Relaxed structures: Pca21 CoAsS(010) on Cmc21 Ca3Ti2O7(100)

1 cell of CoAsS(010) on 1 of Ca3Ti2O7(100), with [001] along [010]; the film is strained by −1.9% and −2.5% in the plane and +0.9% along its normal. The learned potential PET-MAD placed the film on the substrate, for up to three pairs of terminations. DFT then relaxed up to 6 Å on each side of the interface, with the rest of the substrate held and the rest of the film rigid, and the same atoms of each slab alone.

The interface (16 As, 12 Ca, 16 Co, 28 O, 16 S and 8 Ti atoms), relaxed in r2SCAN+rVV10:
96
Lattice="5.3996 0 0 0 5.4357 0 0 0 56" pbc="T T F"
O 3.705 0.065 7.587
O 1.698 2.784 7.586
Ca 1.457 0.459 7.798
Ca 3.951 3.181 7.799
O 5.151 1.801 9.209
O 0.252 4.52 9.21
Ti 4.054 0.261 9.442
Ti 1.35 2.978 9.441
O 2.455 1.294 9.743
O 2.946 4.013 9.744
Ca 1.363 0.009 11.405
O 4.432 0.291 11.39
Ca 4.04 2.73 11.406
O 0.969 3.008 11.391
O 2.491 1.343 13.014
O 2.909 4.061 13.014
Ti 4.052 0.228 13.309
Ti 1.348 2.946 13.309
O 5.189 1.768 13.547
O 0.211 4.486 13.547
Ca 1.393 0.407 15.021
Ca 4.006 3.125 15.021
O 3.713 0.103 15.215
O 1.687 2.821 15.215
O 1.013 0.103 17.248
O 4.387 2.821 17.248
Ca 4.093 0.407 17.442
Ca 1.306 3.125 17.442
O 2.489 1.768 18.917
O 2.911 4.486 18.917
Ti 1.352 0.228 19.154
Ti 4.048 2.946 19.154
O 5.191 1.343 19.449
O 0.209 4.061 19.449
Ca 4.065 0.004 21.072
O 1.724 0.297 21.086
Ca 1.331 2.723 21.073
O 3.667 3.001 21.081
O 5.161 1.317 22.748
O 0.225 4.036 22.721
Ti 1.352 0.251 23.032
Ti 4.038 2.974 23.034
O 2.934 4.522 23.227
O 2.452 1.799 23.263
Ca 4.125 0.424 24.662
Ca 1.252 3.165 24.689
O 1.024 0.045 24.913
O 4.364 2.848 24.905
S 4.31 0.83 27.449
S 1.626 2.22 27.412
Co 0.886 0.233 28.086
Co 3.591 2.813 28.104
As 0.275 3.53 28.687
As 2.967 4.949 28.697
As 0.265 0.814 30.192
As 2.964 2.23 30.198
Co 3.604 0.123 30.911
Co 0.906 2.922 30.906
S 4.258 3.522 31.54
S 1.558 4.96 31.54
S 4.255 0.798 32.973
S 1.554 2.247 32.969
Co 0.908 0.205 33.598
Co 3.605 2.84 33.598
As 0.273 3.535 34.332
As 2.972 4.946 34.332
As 0.274 0.819 35.772
As 2.972 2.227 35.771
Co 3.605 0.122 36.505
Co 0.906 2.924 36.506
S 4.253 3.519 37.132
S 1.554 4.962 37.132
S 4.255 0.798 38.573
S 1.554 2.247 38.569
Co 0.908 0.205 39.197
Co 3.605 2.84 39.198
As 0.273 3.535 39.932
As 2.972 4.946 39.932
As 0.274 0.819 41.371
As 2.972 2.227 41.37
Co 3.605 0.122 42.104
Co 0.906 2.924 42.106
S 4.253 3.519 42.731
S 1.554 4.962 42.731
S 4.259 0.807 44.168
S 1.56 2.238 44.167
Co 0.897 0.211 44.773
Co 3.596 2.834 44.774
As 0.252 3.542 45.502
As 2.95 4.938 45.502
As 0.245 0.817 47.035
As 2.943 2.225 47.036
Co 3.56 0.062 47.576
Co 0.859 2.979 47.577
S 4.295 3.546 48.303
S 1.596 4.933 48.303

The strained slab of Pca21 CoAsS(010) alone (16 As, 16 Co and 16 S atoms), relaxed in r2SCAN+rVV10:
48
Lattice="5.3996 0 0 0 5.4357 0 0 0 34.56" pbc="T T F"
S 4.328 0.827 6.808
S 1.628 2.23 6.808
Co 0.88 0.255 7.548
Co 3.58 2.802 7.548
As 0.275 3.526 8.108
As 2.974 4.966 8.109
As 0.252 0.823 9.626
As 2.952 2.234 9.626
Co 3.599 0.128 10.336
Co 0.899 2.929 10.335
S 4.251 3.527 10.966
S 1.551 4.965 10.966
S 4.25 0.804 12.402
S 1.549 2.253 12.398
Co 0.903 0.211 13.027
Co 3.6 2.846 13.027
As 0.268 3.541 13.761
As 2.967 4.952 13.761
As 0.269 0.825 15.201
As 2.967 2.233 15.2
Co 3.6 0.128 15.934
Co 0.901 2.93 15.935
S 4.248 3.525 16.561
S 1.549 4.968 16.561
S 4.25 0.804 18.002
S 1.549 2.253 17.998
Co 0.903 0.211 18.626
Co 3.6 2.846 18.627
As 0.268 3.541 19.361
As 2.967 4.952 19.361
As 0.269 0.825 20.8
As 2.967 2.233 20.799
Co 3.6 0.128 21.533
Co 0.901 2.93 21.535
S 4.248 3.525 22.16
S 1.549 4.968 22.16
S 4.254 0.814 23.597
S 1.556 2.244 23.596
Co 0.892 0.217 24.202
Co 3.591 2.84 24.203
As 0.247 3.548 24.931
As 2.945 4.944 24.931
As 0.24 0.823 26.464
As 2.938 2.231 26.465
Co 3.555 0.068 27.005
Co 0.854 2.985 27.006
S 4.29 3.552 27.732
S 1.591 4.939 27.732
